Relaxed point defects in Mg3Ni5Pt (R-3m)

Each is one defect in a periodic cell, named by the atoms that it adds and removes. Nearby atoms may have rearranged, and its site needn't be the most stable one. Unless it was free, the lattice is the bulk crystal's, which may come from another functional.

One Mg vacancy (Mg23Ni40Pt8, net moment 14 μB), relaxed in r2SCAN:
71
Lattice="9.5627 0 0 -14.3441 8.2816 0 -23.9069 13.8026 12.2399" pbc="T T T"
Mg -2.402 1.387 0.51
Mg 2.402 1.387 0.51
Mg -9.563 5.521 0.527
Mg -4.781 5.509 0.51
Ni -5.943 3.431 1.912
Ni -3.62 3.431 1.912
Ni -1.166 3.431 1.919
Ni 1.166 3.431 1.919
Ni -7.17 5.557 1.919
Ni -2.393 5.557 1.919
Ni -13.118 7.574 1.917
Ni -10.79 7.575 1.919
Ni -8.336 7.575 1.919
Ni -6.007 7.574 1.917
Ni -14.344 9.697 1.917
Ni -9.563 9.701 1.912
Mg -9.563 5.521 3.528
Mg -4.781 5.524 3.52
Mg -16.733 9.661 3.52
Mg -11.956 9.661 3.52
Pt -14.344 8.282 4.01
Pt -9.563 8.283 4.01
Pt -21.515 12.422 4.01
Pt -16.736 12.422 4.01
Mg -11.946 6.897 4.64
Mg -7.18 6.897 4.64
Mg -19.125 11.042 4.615
Mg -14.344 11.051 4.64
Ni -4.781 6.89 6.099
Ni -15.55 8.978 6.099
Ni -13.139 8.978 6.099
Ni -10.759 8.966 6.122
Ni -8.366 8.966 6.122
Ni -16.729 11.044 6.122
Ni -11.959 11.044 6.122
Ni -22.712 13.113 6.13
Ni -20.326 13.117 6.122
Ni -17.925 13.117 6.122
Ni -15.539 13.113 6.13
Ni -23.907 15.183 6.13
Mg -19.125 11.042 7.647
Mg -14.344 10.841 7.732
Mg -26.472 15.284 7.732
Mg -21.342 15.284 7.732
Pt -16.78 9.688 8.233
Pt -11.908 9.688 8.233
Pt -23.907 13.803 8.211
Pt -19.125 13.751 8.233
Mg -21.543 12.438 8.691
Mg -16.708 12.438 8.691
Mg -23.907 16.532 8.691
Ni -19.125 12.384 10.337
Ni -14.344 12.388 10.306
Ni -25.132 14.51 10.306
Ni -22.682 14.51 10.306
Ni -20.36 14.488 10.315
Ni -17.891 14.488 10.315
Ni -26.274 16.531 10.315
Ni -21.54 16.531 10.315
Ni -32.308 18.653 10.337
Ni -29.868 18.67 10.315
Ni -27.509 18.67 10.315
Ni -25.069 18.653 10.337
Mg -28.688 16.563 11.565
Mg -23.907 16.56 11.711
Mg -35.863 20.706 11.711
Mg -31.076 20.706 11.711
Ni -23.907 13.803 12.232
Ni -19.125 13.811 12.238
Ni -31.071 17.939 12.238
Ni -26.305 17.939 12.238
